Relaxed point defects in LaTmO2Te (I4mm)

Each is one defect in a periodic cell, named by the atoms that it adds and removes. Nearby atoms may have rearranged, and its site needn't be the most stable one. Unless it was free, the lattice is the bulk crystal's, which may come from another functional.

One interstitial H atom (HLa12O24Te12Tm12, charge +1), loosely relaxed in r2SCAN:
61
Lattice="7.9687 -7.9687 0 9.9608 1.9922 -6.3826 9.9608 1.9922 6.3826" pbc="T T T"
La 13.936 -1.987 -6.373
Te 15.917 -3.98 -4.303
Te 11.957 0.002 -4.276
H 17.171 -3.983 -2.315
Tm 9.979 -2.056 -2.25
Tm 17.952 -1.747 -2.313
Tm 9.99 1.75 -2.312
Tm 13.977 -5.997 -2.244
Tm 13.965 -1.992 -2.235
Tm 13.934 1.99 -2.246
O 17.841 -3.982 -1.557
O 11.978 -5.982 -1.288
O 15.985 -5.995 -1.269
O 9.972 -4.007 -1.277
O 13.981 -3.995 -1.26
O 21.872 -3.973 -1.271
O 7.975 -2.015 -1.273
O 11.975 -2.018 -1.261
O 15.974 -1.979 -1.269
O 19.873 -1.97 -1.275
O 9.979 -0.082 -1.253
O 5.993 -0.011 -1.273
O 13.944 0.002 -1.269
O 17.929 0.087 -1.254
O 11.914 1.979 -1.273
O 15.918 2.016 -1.266
La 7.985 -7.951 0.002
La 7.977 -3.999 -0.001
La 11.957 -4.008 0.018
La 19.905 -3.977 -0.032
La 23.883 -3.97 0.017
La 3.99 0.008 0.006
La 7.971 -0.021 0.029
La 11.975 -0.027 0.041
La 15.925 0.022 0.032
La 19.933 0.04 0.039
La 15.895 -3.986 0.062
Te 17.934 -5.958 2.042
Te 17.922 -1.991 2.044
Te 9.985 -5.973 2.054
Te 13.954 -5.982 2.087
Te 5.984 -2.004 2.101
Te 9.951 -1.988 2.098
Te 13.938 -1.996 2.078
Te 21.886 -1.999 2.076
Te 13.937 2.004 2.073
Te 17.93 2.007 2.091
Tm 11.938 -3.963 4.133
Tm 15.929 -3.975 4.137
Tm 19.936 -3.997 4.119
Tm 11.954 0.01 4.136
Tm 15.945 -0.015 4.14
Tm 7.961 0.071 4.136
O 15.928 -5.95 5.128
O 13.924 -3.98 5.115
O 17.931 -3.985 5.096
O 11.939 -1.982 5.113
O 15.932 -1.998 5.118
O 9.963 0.026 5.11
O 13.948 -0.001 5.112
O 11.965 1.996 5.099

One interstitial H atom (HLa12O24Te12Tm12, charge -1), loosely relaxed in r2SCAN:
61
Lattice="7.9687 -7.9687 0 9.9608 1.9922 -6.3826 9.9608 1.9922 6.3826" pbc="T T T"
Te 15.844 -4.058 -4.321
Te 11.898 -0.034 -4.318
H 17.931 -1.964 -4.177
Tm 13.95 -5.953 -2.275
Tm 17.926 -5.958 -2.267
Tm 13.946 -1.979 -2.267
Tm 13.944 2.007 -2.29
Tm 9.95 -1.985 -2.247
Tm 17.928 -1.978 -2.236
O 11.952 -5.954 -1.302
O 15.933 -5.962 -1.287
O 9.964 -3.967 -1.267
O 13.941 -3.969 -1.291
O 17.929 -3.991 -1.283
O 21.914 -3.971 -1.304
O 7.967 -1.971 -1.262
O 11.954 -1.978 -1.288
O 15.913 -1.976 -1.278
O 19.944 -1.98 -1.28
O 5.98 0.018 -1.309
O 9.958 0.02 -1.294
O 13.944 0.017 -1.304
O 17.927 0.038 -1.284
O 11.953 2.007 -1.298
O 15.934 2.008 -1.299
La 7.971 -7.951 -0.001
La 3.983 -3.966 0
La 11.953 -3.968 -0.002
La 15.935 -3.969 0
La 19.927 -3.974 -0.011
La 23.9 -3.973 -0.01
La 3.984 0.018 -0.023
La 7.966 0.019 -0.002
La 11.958 0.023 -0.012
La 15.931 0.024 -0.01
La 19.924 0.017 -0.004
La 7.968 -3.964 0.097
Te 10.058 -6.063 2.056
Te 13.987 -5.914 2.063
Te 17.929 -5.926 2.066
Te 13.976 -1.975 2.066
Te 17.931 -1.972 2.072
Te 21.884 -1.987 2.067
Te 5.869 -1.87 2.056
Te 10.059 -1.872 2.063
Te 13.94 2.004 2.059
Te 17.918 1.982 2.066
Tm 11.951 -3.969 4.116
Tm 15.945 -3.96 4.137
Tm 19.905 -3.954 4.134
Tm 7.97 0.014 4.115
Tm 11.946 0.008 4.107
Tm 15.95 0.001 4.134
O 15.937 -5.962 5.09
O 13.942 -3.968 5.095
O 17.928 -3.971 5.121
O 11.954 -1.975 5.09
O 15.932 -1.976 5.115
O 9.961 0.017 5.096
O 13.942 0.009 5.083
O 11.945 2.007 5.075
